Relaxed structures from a DFT study of a Si dangling bond (backed by three Si) near the interface of Al2O3 on Si(001)

They can include metastable forms and reference structures, such as a clean host or a free molecule. Learned potentials proposed many of the starting structures, and made any amorphous part.

A reaction's end (Al54H6O94Si104), relaxed in r2SCAN:
258
Lattice="10.8885 0 0 0 10.8885 0 0.0498 0.3116 31.9149" pbc="T T T"
O 1.464 4.256 0.017
O 4.047 7.098 0.098
Si 8.374 2.583 0.548
Si 0.247 5.301 0.517
Si 5.116 5.924 0.527
Si 6.013 10.436 0.487
Si 7.746 8.769 0.626
Si 10.702 0.439 0.679
Si 2.574 3.197 0.679
Si 3.053 8.259 0.703
Si 6.875 1.339 1.839
Si 1.394 6.967 1.797
Si 6.819 6.978 1.827
Si 1.444 1.556 1.942
Si 9.578 4.168 1.866
Si 9.502 9.697 1.877
Si 4.114 4.344 1.974
Si 4.322 9.683 1.989
Si 5.527 2.845 3.144
Si 2.855 0.164 3.221
Si 8.22 5.596 3.151
Si 0.048 8.319 3.164
Si 8.219 0.14 3.342
Si 0.022 2.86 3.311
Si 2.72 5.666 3.301
Si 5.557 8.274 3.36
Si 6.872 4.222 4.533
Si 1.434 9.68 4.538
Si 4.17 1.543 4.59
Si 1.397 4.252 4.633
Si 9.574 6.962 4.553
Si 9.583 1.505 4.672
Si 4.123 6.963 4.661
Si 6.895 9.645 4.698
Si 5.51 5.567 5.937
Si 0.091 0.132 5.953
Si 5.506 0.164 5.979
Si 2.787 2.882 5.957
Si 8.212 2.896 5.968
Si 0.038 5.618 5.963
Si 2.768 8.344 5.967
Si 8.263 8.288 6.005
Si 1.433 1.505 7.322
Si 6.871 1.524 7.341
Si 4.153 4.232 7.314
Si 9.578 4.25 7.33
Si 6.865 6.925 7.327
Si 1.422 6.97 7.326
Si 4.131 9.689 7.334
Si 9.63 9.672 7.329
Si 2.777 0.147 8.699
Si 8.261 0.151 8.676
Si 0.056 2.869 8.676
Si 5.5 2.889 8.685
Si 2.801 5.598 8.671
Si 8.228 5.592 8.705
Si 0.082 8.329 8.695
Si 5.504 8.31 8.675
Si 4.146 1.516 10.025
Si 1.428 4.236 10.02
Si 9.598 6.983 10.034
Si 6.895 9.669 10.021
Si 9.596 1.511 10.077
Si 6.87 4.229 10.059
Si 4.159 6.944 10.06
Si 1.417 9.679 10.08
Si 5.554 0.181 11.345
Si 2.77 2.852 11.376
Si 8.201 2.86 11.433
Si 0.069 5.617 11.361
Si 5.562 5.614 11.434
Si 2.782 8.299 11.411
Si 8.247 8.323 11.417
Si 0.053 0.142 11.462
Si 4.213 9.695 12.649
Si 4.181 4.182 12.688
Si 9.565 4.294 12.703
Si 1.433 1.514 12.796
Si 6.858 1.48 12.83
Si 1.395 6.945 12.775
Si 6.955 6.961 12.834
Si 9.545 9.684 12.842
Si 10.862 2.929 14.041
Si 2.836 5.529 13.995
Si 2.885 10.986 14.049
Si 5.579 8.427 14.052
Si 5.478 2.861 14.155
Si 8.319 5.581 14.239
Si 10.892 8.287 14.17
Si 8.176 0.142 14.28
Si 4.22 6.973 15.199
Si 1.445 4.195 15.338
Si 1.476 9.663 15.364
Si 4.125 1.483 15.549
Si 9.527 1.652 15.529
Si 6.863 4.182 15.524
Si 9.624 6.969 15.719
Si 6.763 9.678 15.706
Si 0.539 0.639 16.369
Si 2.195 2.326 16.552
Si 5.679 5.861 16.62
Si 2.752 8.109 16.563
Si 0.567 5.812 16.747
Si 7.907 8.073 17.033
Si 5.595 0.43 17.09
Si 7.968 2.719 17.051
O 1.798 6.855 17.058
O 6.815 6.864 17.319
O 6.97 1.377 17.517
O 0.045 8.773 17.619
H 4.839 5.315 17.706
H 0.248 0.465 17.825
O 3.585 8.739 17.789
H 10.033 8.9 17.959
O 2.185 2.393 18.224
O 0.428 5.084 18.214
H 0.629 9.376 18.152
O 8.399 8.759 18.432
O 8.281 3.343 18.488
O 5.195 0.365 18.736
Al 1.043 3.649 19.24
Al 1.608 0.897 19.271
O 1.489 10.061 19.328
Al 7 0.891 19.418
Al 3.726 8.27 19.442
O 8.758 0.598 19.619
O 2.482 4.683 19.615
O 5.427 7.634 19.593
O 0.326 2.072 19.678
O 5.407 4.711 19.818
Al 1.143 6.054 19.77
O 7.914 5.62 19.878
Al 6.25 6.169 20.022
O 2.229 7.492 19.986
Al 8.591 9.635 19.995
Al 7.616 3.781 20.154
O 10.686 7.199 20.186
O 6.558 2.301 20.323
Al 4.426 0.205 20.425
Al 0.85 8.769 20.404
O 6.871 10.182 20.384
O 2.889 1.07 20.499
Al 9.818 1.605 20.627
Al 3.897 4.438 20.577
O 0.249 4.675 20.576
Al 9.108 6.624 20.744
O 4.255 9.396 20.71
O 10.154 9.628 20.806
Al 5.991 8.697 21.006
O 8.067 8.111 21.114
O 9.051 3.129 21.171
O 4.122 3.051 21.639
O 6.084 6.641 21.779
O 5.193 0.739 21.943
O 10.609 0.933 22.038
O 3.395 5.51 22.005
Al 2.806 1.912 22.062
Al 5.833 2.506 22.076
O 6.913 4.063 22.061
O 1.364 9.219 22.132
Al 10.433 4.427 22.155
O 9.068 5.678 22.264
O 1.511 3.118 22.379
Al 10.619 10.043 22.526
Al 4.64 6.473 22.759
O 6.201 9.137 22.767
O 7.351 1.67 22.907
Al 8.193 8.447 22.917
Al 6.652 10.932 22.906
Al 8.313 3.118 22.979
Al 2.168 4.646 22.976
O 0.712 5.605 23.061
Al 7.212 5.572 23.114
O 9.984 8.305 23.191
O 8.345 10.224 23.248
O 2.171 0.896 23.338
O 3.971 7.969 23.275
Al 2.42 8.777 23.426
Al 0.417 1.805 23.516
O 10.058 3.164 23.455
O 5.287 2.736 23.975
O 5.478 5.573 23.987
Al 10.896 6.99 23.955
O 7.641 7.146 23.974
O 10.733 10.834 24.245
O 7.935 4.34 24.324
Al 4.975 9.184 24.293
O 2.988 4.127 24.425
O 5.734 10.833 24.513
O 1.456 7.844 24.583
Al 4.746 4.209 24.714
O 3.2 9.768 24.733
Al 9.119 10.501 24.842
Al 2.15 0.455 25.097
Al 5.076 1.429 25.099
O 1.038 2.061 25.301
O 10.239 6.159 25.363
Al 8.86 5.06 25.601
O 3.447 1.584 25.714
Al 7.389 7.681 25.664
O 5.699 8.289 25.659
O 8.534 9.061 25.699
Al 2.306 3.173 25.859
O 8.557 0.627 26.19
Al 1.991 8.443 26.207
O 1.426 10.226 26.434
O 4.482 4.351 26.491
O 1.84 4.926 26.534
O 7.71 6.095 26.455
O 5.875 2.031 26.57
O 9.866 4.224 26.818
O 3.459 7.442 26.769
Al 0.274 5.746 26.916
Al 3.374 5.707 27.068
Al 7.353 1.382 27.184
O 0.79 7.524 27.186
Al 5.172 8.112 27.427
Al 8.22 9.757 27.369
O 2.719 2.905 27.743
Al 4.717 2.871 27.681
O 7.25 8.289 27.683
Al 0.401 10.864 27.743
Al 9.669 2.981 28.003
O 9.929 9.725 27.961
O 7.958 2.654 28.189
Al 7.61 6.589 28.18
O 7.044 10.892 28.213
O 10.61 1.521 28.341
O 5.65 6.548 28.272
O 4.674 9.43 28.386
O 9.433 6.886 28.533
Al 10.636 8.134 28.489
O 0.516 5.227 28.682
O 4.422 1.358 28.771
Al 2.693 1.544 28.948
Al 1.901 4.196 28.904
O 3.308 5.284 28.853
O 1.794 10.939 28.926
O 5.593 3.78 28.959
Al 5.447 10.76 29.12
O 7.957 5.226 29.302
Al 4.995 5.403 29.42
Al 7.274 3.641 29.539
Al 9.811 5.411 29.622
O 9.908 3.518 29.689
O 1.641 2.686 29.907
O 0.565 8.581 29.889
Al 10.844 2.072 30.186
Al 1.406 9.94 30.372
O 5.711 10.931 30.835
O 0.395 0.424 31.029
O 5.534 5.552 31.033
O 7.536 3.161 31.158
O 10.298 6.024 31.165
H 8.216 8.707 31.155
H 3.445 2.893 31.514
O 2.638 9.62 31.486
O 9.79 1.985 31.88

A reaction's end (Al54H6O94Si104), relaxed in r2SCAN:
258
Lattice="10.8885 0 0 0 10.8885 0 0.0498 0.3116 31.9149" pbc="T T T"
O 1.469 4.266 0.008
O 4.056 7.107 0.093
Si 8.377 2.587 0.55
Si 0.25 5.307 0.512
Si 5.122 5.931 0.524
Si 6.018 10.445 0.487
Si 7.753 8.781 0.623
Si 10.706 0.445 0.684
Si 2.579 3.209 0.671
Si 3.061 8.268 0.697
Si 6.879 1.348 1.84
Si 1.398 6.977 1.787
Si 6.825 6.988 1.822
Si 1.451 1.568 1.937
Si 9.584 4.177 1.862
Si 9.506 9.706 1.879
Si 4.118 4.355 1.97
Si 4.327 9.693 1.985
Si 5.533 2.859 3.139
Si 8.229 5.61 3.145
Si 2.864 0.178 3.215
Si 0.056 8.33 3.159
Si 8.225 0.153 3.342
Si 0.031 2.874 3.306
Si 2.725 5.681 3.294
Si 5.564 8.286 3.356
Si 6.88 4.238 4.525
Si 9.581 6.976 4.547
Si 1.442 9.695 4.529
Si 4.178 1.559 4.584
Si 1.404 4.27 4.627
Si 9.591 1.521 4.666
Si 4.128 6.979 4.654
Si 6.901 9.659 4.695
Si 0.102 0.149 5.942
Si 2.797 2.902 5.948
Si 5.518 5.584 5.928
Si 5.515 0.183 5.974
Si 8.221 2.915 5.96
Si 0.047 5.638 5.958
Si 8.273 8.305 5.997
Si 2.775 8.364 5.96
Si 1.443 1.525 7.309
Si 6.881 1.545 7.334
Si 4.162 4.253 7.305
Si 9.587 4.27 7.323
Si 6.873 6.944 7.315
Si 1.427 6.995 7.321
Si 4.139 9.71 7.326
Si 9.641 9.693 7.317
Si 2.787 0.174 8.689
Si 8.276 0.174 8.664
Si 0.068 2.887 8.661
Si 5.511 2.912 8.677
Si 2.812 5.624 8.657
Si 8.237 5.616 8.694
Si 5.515 8.331 8.662
Si 0.09 8.358 8.692
Si 4.158 1.539 10.016
Si 1.44 4.258 9.999
Si 4.167 6.971 10.048
Si 9.598 7.013 10.025
Si 6.909 9.691 10.003
Si 9.61 1.534 10.065
Si 6.88 4.255 10.05
Si 1.429 9.714 10.074
Si 5.575 0.203 11.326
Si 0.078 5.642 11.329
Si 2.785 2.886 11.361
Si 8.215 2.884 11.417
Si 5.569 5.642 11.422
Si 2.8 8.336 11.398
Si 8.244 8.349 11.416
Si 0.068 0.176 11.462
Si 4.246 9.721 12.641
Si 4.201 4.209 12.681
Si 9.575 4.329 12.675
Si 1.407 6.968 12.736
Si 6.875 1.5 12.81
Si 1.448 1.566 12.787
Si 6.937 6.993 12.838
Si 9.548 9.715 12.829
Si 2.937 0.162 14.012
Si 10.88 2.998 14.029
Si 2.854 5.578 13.967
Si 5.506 2.883 14.139
Si 10.901 8.295 14.128
Si 5.57 8.452 14.094
Si 8.307 5.596 14.21
Si 8.186 0.177 14.269
Si 4.192 6.993 15.246
Si 1.504 9.705 15.245
Si 1.472 4.277 15.319
Si 4.158 1.527 15.549
Si 9.56 1.698 15.492
Si 6.881 4.197 15.523
Si 9.61 6.976 15.673
Si 6.799 9.688 15.735
Si 0.595 0.674 16.289
Si 2.218 2.403 16.502
Si 5.695 5.873 16.623
Si 2.696 8.168 16.567
Si 0.53 5.855 16.739
H 8.875 10.573 16.958
Si 5.617 0.457 17.091
Si 7.997 2.729 17.053
O 1.564 7.09 17.131
Si 7.968 8.062 17.072
O 6.843 6.867 17.303
O 6.982 1.403 17.532
H 9.327 10.731 17.526
H 4.883 5.311 17.722
O 3.51 8.76 17.827
O 0.52 0.283 17.852
O 2.115 2.461 18.169
O 0.441 5.097 18.194
O 8.326 3.34 18.494
O 8.497 8.605 18.498
H 1.301 9.69 18.581
O 5.195 0.374 18.73
Al 1.512 0.89 19.179
Al 1.024 3.638 19.222
Al 7.014 0.866 19.433
Al 3.698 8.249 19.473
O 1.632 9.876 19.477
O 2.457 4.664 19.637
O 5.4 7.606 19.591
O 8.771 0.582 19.67
O 0.357 2.1 19.793
O 5.375 4.691 19.824
Al 1.139 6.015 19.774
O 7.891 5.596 19.875
Al 6.225 6.142 20.025
Al 8.64 9.589 19.98
O 2.239 7.419 20.071
Al 7.633 3.761 20.155
O 10.679 7.175 20.168
O 6.572 2.293 20.317
O 6.895 10.127 20.325
Al 4.398 0.202 20.401
O 2.825 1.022 20.437
Al 3.875 4.411 20.586
O 0.2 4.678 20.555
Al 0.833 8.637 20.557
Al 9.82 1.603 20.66
Al 9.092 6.593 20.731
O 4.259 9.39 20.709
O 10.195 9.606 20.832
Al 5.995 8.69 20.986
O 8.089 8.088 21.13
O 9.049 3.124 21.197
O 4.083 2.991 21.609
O 6.084 6.627 21.779
O 5.216 0.712 21.9
Al 2.716 1.897 21.997
O 3.404 5.473 22.025
O 10.579 0.919 22.082
Al 5.818 2.487 22.062
O 6.895 4.049 22.065
Al 10.431 4.402 22.153
O 1.362 9.194 22.199
O 9.058 5.66 22.262
O 1.466 3.135 22.373
Al 10.6 10.039 22.567
Al 4.643 6.455 22.761
O 6.207 9.127 22.753
O 7.345 1.657 22.91
Al 8.195 8.427 22.919
Al 6.657 10.92 22.898
Al 8.297 3.111 22.991
Al 2.158 4.638 22.989
O 0.708 5.608 23.054
Al 7.209 5.56 23.113
O 9.988 8.29 23.212
O 2.14 0.908 23.326
O 3.977 7.948 23.288
O 8.356 10.208 23.25
Al 0.392 1.8 23.547
O 10.042 3.16 23.482
Al 2.432 8.747 23.473
O 5.272 2.725 23.96
O 5.476 5.562 23.996
Al 10.899 6.977 23.976
O 7.635 7.134 23.98
O 7.92 4.332 24.332
Al 4.983 9.178 24.287
O 10.728 10.817 24.283
O 2.976 4.113 24.433
O 5.74 10.827 24.503
O 1.463 7.819 24.622
Al 4.737 4.195 24.711
O 3.215 9.782 24.716
Al 9.105 10.489 24.857
Al 2.147 0.444 25.088
Al 5.069 1.42 25.087
O 1.03 2.048 25.318
O 10.236 6.143 25.375
Al 8.852 5.047 25.606
O 3.441 1.574 25.707
Al 7.379 7.668 25.667
O 5.693 8.285 25.664
O 8.52 9.05 25.71
Al 2.303 3.159 25.867
O 8.549 0.621 26.197
Al 1.975 8.42 26.249
O 1.434 10.206 26.44
O 4.476 4.337 26.491
O 1.835 4.915 26.546
O 7.706 6.087 26.461
O 5.866 2.02 26.562
O 9.856 4.211 26.825
O 3.453 7.432 26.785
Al 0.266 5.729 26.93
Al 3.374 5.694 27.075
Al 7.34 1.37 27.185
O 0.775 7.506 27.215
Al 5.169 8.103 27.435
Al 8.21 9.744 27.381
O 2.715 2.892 27.745
Al 4.711 2.858 27.68
O 7.237 8.278 27.696
Al 0.397 10.853 27.741
Al 9.658 2.965 28.006
O 9.924 9.714 27.965
O 7.947 2.639 28.193
Al 7.6 6.577 28.187
O 7.033 10.881 28.214
O 10.604 1.508 28.342
O 5.64 6.532 28.27
O 4.666 9.417 28.398
O 9.418 6.878 28.548
Al 10.62 8.124 28.512
O 0.506 5.213 28.692
O 4.415 1.345 28.77
Al 1.895 4.185 28.907
O 3.303 5.272 28.859
O 1.786 10.929 28.927
Al 2.687 1.532 28.95
O 5.584 3.766 28.962
Al 5.44 10.75 29.125
O 7.947 5.211 29.303
Al 4.989 5.391 29.424
Al 7.265 3.627 29.542
Al 9.799 5.396 29.627
O 9.898 3.505 29.691
O 1.636 2.676 29.909
O 0.552 8.577 29.908
Al 10.839 2.063 30.188
Al 1.401 9.937 30.377
O 5.713 10.937 30.836
O 0.393 0.421 31.034
O 5.536 5.551 31.032
O 7.533 3.157 31.162
O 10.291 6.02 31.164
H 8.224 8.722 31.152
H 3.451 2.908 31.505
O 2.648 9.626 31.477
O 9.792 1.987 31.884

A reaction's end (Al54H6O94Si104), relaxed in HSE06:
258
Lattice="10.8885 0 0 0 10.8885 0 0.0498 0.3116 31.9149" pbc="T T T"
O 1.438 4.239 0.077
O 4.029 7.094 0.127
Si 0.23 5.294 0.542
Si 5.105 5.926 0.538
Si 6.006 10.43 0.507
Si 8.373 2.584 0.557
Si 10.698 0.458 0.688
Si 2.554 3.19 0.718
Si 3.034 8.251 0.727
Si 7.738 8.772 0.663
Si 6.872 1.339 1.847
Si 1.381 6.96 1.821
Si 6.802 6.979 1.849
Si 9.56 4.17 1.889
Si 9.499 9.709 1.894
Si 1.428 1.556 1.981
Si 4.111 4.343 1.987
Si 4.309 9.681 2.003
Si 2.848 0.162 3.242
Si 5.524 2.844 3.156
Si 8.205 5.6 3.171
Si 0.04 8.324 3.18
Si 0.008 2.866 3.335
Si 2.716 5.664 3.317
Si 8.214 0.146 3.356
Si 5.545 8.277 3.377
Si 6.864 4.222 4.549
Si 4.166 1.545 4.602
Si 1.392 4.255 4.648
Si 9.565 6.966 4.565
Si 1.428 9.679 4.556
Si 9.572 1.509 4.692
Si 4.114 6.965 4.676
Si 6.889 9.649 4.708
Si 5.504 5.569 5.949
Si 0.086 0.135 5.964
Si 5.503 0.168 5.989
Si 2.783 2.885 5.967
Si 8.204 2.901 5.984
Si 0.034 5.624 5.973
Si 2.762 8.346 5.982
Si 8.257 8.293 6.014
Si 1.43 1.508 7.33
Si 4.148 4.235 7.323
Si 9.575 4.255 7.339
Si 6.861 6.929 7.333
Si 1.417 6.973 7.338
Si 4.129 9.693 7.342
Si 9.625 9.676 7.337
Si 6.865 1.527 7.353
Si 2.775 0.152 8.705
Si 8.259 0.157 8.683
Si 0.054 2.873 8.681
Si 5.496 2.894 8.693
Si 2.799 5.602 8.678
Si 8.226 5.598 8.71
Si 0.079 8.335 8.702
Si 5.503 8.315 8.68
Si 4.144 1.52 10.03
Si 1.428 4.238 10.024
Si 9.596 6.988 10.038
Si 6.895 9.672 10.024
Si 9.596 1.516 10.08
Si 6.868 4.235 10.062
Si 4.159 6.95 10.063
Si 1.417 9.684 10.084
Si 5.556 0.187 11.345
Si 2.77 2.856 11.38
Si 8.202 2.867 11.431
Si 0.072 5.623 11.359
Si 5.563 5.621 11.435
Si 2.784 8.306 11.411
Si 8.247 8.328 11.419
Si 0.056 0.149 11.464
Si 4.216 9.7 12.648
Si 4.184 4.189 12.685
Si 9.568 4.3 12.696
Si 1.436 1.518 12.801
Si 6.86 1.488 12.826
Si 1.399 6.951 12.771
Si 6.957 6.965 12.834
Si 9.548 9.691 12.838
Si 10.864 2.936 14.035
Si 2.839 5.536 13.99
Si 5.58 8.431 14.05
Si 2.893 10.991 14.049
Si 5.483 2.871 14.149
Si 8.327 5.587 14.231
Si 10.898 8.294 14.161
Si 8.18 0.15 14.268
Si 4.224 6.974 15.2
Si 1.446 4.203 15.328
Si 1.484 9.664 15.358
Si 4.132 1.493 15.541
Si 9.531 1.657 15.516
Si 6.876 4.19 15.513
Si 9.632 6.977 15.707
Si 6.772 9.689 15.692
Si 0.552 0.649 16.344
Si 2.197 2.335 16.537
Si 5.698 5.869 16.612
Si 2.754 8.107 16.562
Si 0.569 5.815 16.741
Si 7.977 2.723 17.04
O 1.792 6.861 17.048
Si 7.919 8.085 17.017
Si 5.611 0.442 17.075
O 6.825 6.885 17.295
O 6.985 1.38 17.502
O 0.037 8.828 17.557
H 4.883 5.314 17.711
H 0.262 0.487 17.802
O 3.582 8.724 17.795
H 10.031 8.898 17.922
H 0.612 9.394 18.129
O 2.167 2.397 18.207
O 0.439 5.086 18.208
O 8.417 8.764 18.415
O 8.289 3.34 18.477
O 5.212 0.376 18.717
Al 1.043 3.648 19.238
Al 1.606 0.896 19.262
O 1.461 10.064 19.328
Al 7.012 0.894 19.405
Al 3.72 8.261 19.445
O 8.765 0.593 19.619
O 2.474 4.678 19.632
O 5.415 7.612 19.625
O 0.332 2.07 19.684
O 5.386 4.711 19.824
Al 1.137 6.051 19.767
O 7.906 5.608 19.879
O 2.22 7.492 19.99
Al 8.594 9.629 19.985
Al 7.632 3.769 20.146
Al 6.244 6.151 20.055
O 10.678 7.198 20.168
O 6.565 2.3 20.312
Al 4.441 0.217 20.401
Al 0.842 8.768 20.405
O 6.877 10.179 20.361
O 2.899 1.071 20.478
Al 9.824 1.597 20.627
Al 3.888 4.432 20.592
O 0.238 4.674 20.569
Al 9.105 6.617 20.737
O 4.26 9.411 20.683
O 10.144 9.616 20.816
Al 5.988 8.715 20.988
O 8.06 8.102 21.102
O 9.053 3.119 21.165
O 4.123 3.039 21.642
O 6.098 6.609 21.803
O 5.204 0.737 21.923
O 10.608 0.922 22.037
O 3.4 5.499 22.023
Al 2.806 1.899 22.05
Al 5.84 2.5 22.067
O 6.919 4.051 22.06
O 1.356 9.204 22.134
Al 10.432 4.426 22.151
O 9.07 5.675 22.256
O 1.521 3.11 22.381
Al 10.616 10.034 22.529
O 6.195 9.134 22.749
Al 4.648 6.463 22.77
O 7.351 1.664 22.904
Al 8.191 8.436 22.907
Al 6.649 10.928 22.899
Al 8.315 3.113 22.969
Al 2.168 4.636 22.984
O 0.713 5.596 23.057
Al 7.213 5.564 23.112
O 9.98 8.296 23.194
O 8.336 10.211 23.247
O 2.164 0.881 23.322
O 3.972 7.963 23.266
O 10.062 3.156 23.439
Al 2.417 8.763 23.423
Al 0.422 1.797 23.506
O 5.289 2.73 23.975
O 5.48 5.563 24
Al 10.896 6.982 23.952
O 7.639 7.141 23.97
O 10.724 10.826 24.244
O 7.95 4.338 24.316
Al 4.971 9.177 24.285
O 2.982 4.136 24.445
O 5.723 10.826 24.496
O 1.458 7.831 24.582
Al 4.745 4.198 24.716
O 3.192 9.753 24.725
Al 9.113 10.483 24.838
Al 2.144 0.442 25.083
Al 5.078 1.422 25.093
O 1.046 2.049 25.288
O 10.258 6.141 25.362
Al 8.868 5.056 25.597
O 3.446 1.567 25.686
Al 7.387 7.677 25.659
O 5.698 8.29 25.654
O 8.537 9.045 25.694
Al 2.326 3.141 25.854
O 8.533 0.596 26.192
Al 1.993 8.435 26.204
O 7.724 6.095 26.448
O 1.434 10.22 26.438
O 4.497 4.34 26.49
O 5.87 2.009 26.574
O 1.849 4.887 26.598
O 9.866 4.218 26.817
O 3.463 7.433 26.765
Al 0.274 5.74 26.924
Al 3.401 5.699 27.069
Al 7.348 1.366 27.195
O 0.792 7.515 27.184
Al 5.184 8.11 27.427
Al 8.222 9.756 27.356
O 2.756 2.875 27.724
Al 4.733 2.864 27.692
O 7.25 8.283 27.669
Al 0.41 10.858 27.752
O 9.932 9.724 27.942
Al 9.669 2.979 28.005
O 7.96 2.643 28.187
Al 7.618 6.586 28.172
O 7.051 10.881 28.227
O 10.616 1.52 28.337
O 5.656 6.541 28.265
O 4.692 9.421 28.395
O 9.433 6.891 28.542
Al 10.634 8.137 28.479
O 0.507 5.23 28.685
O 4.436 1.352 28.794
Al 1.906 4.197 28.816
O 3.325 5.271 28.843
O 1.8 10.95 28.938
Al 2.708 1.546 28.954
O 5.61 3.778 28.965
Al 5.457 10.748 29.138
O 7.965 5.224 29.294
Al 5.006 5.4 29.422
Al 7.292 3.639 29.543
Al 9.816 5.412 29.628
O 9.903 3.514 29.687
O 1.649 2.712 29.869
O 0.554 8.614 29.87
Al 10.864 2.085 30.179
Al 1.403 9.954 30.383
O 5.715 10.912 30.853
O 0.41 0.452 31.043
O 5.522 5.57 31.037
O 7.543 3.172 31.167
O 10.299 6.01 31.177
H 8.212 8.706 31.197
H 3.396 2.868 31.545
O 2.607 9.605 31.513
O 9.793 1.998 31.892
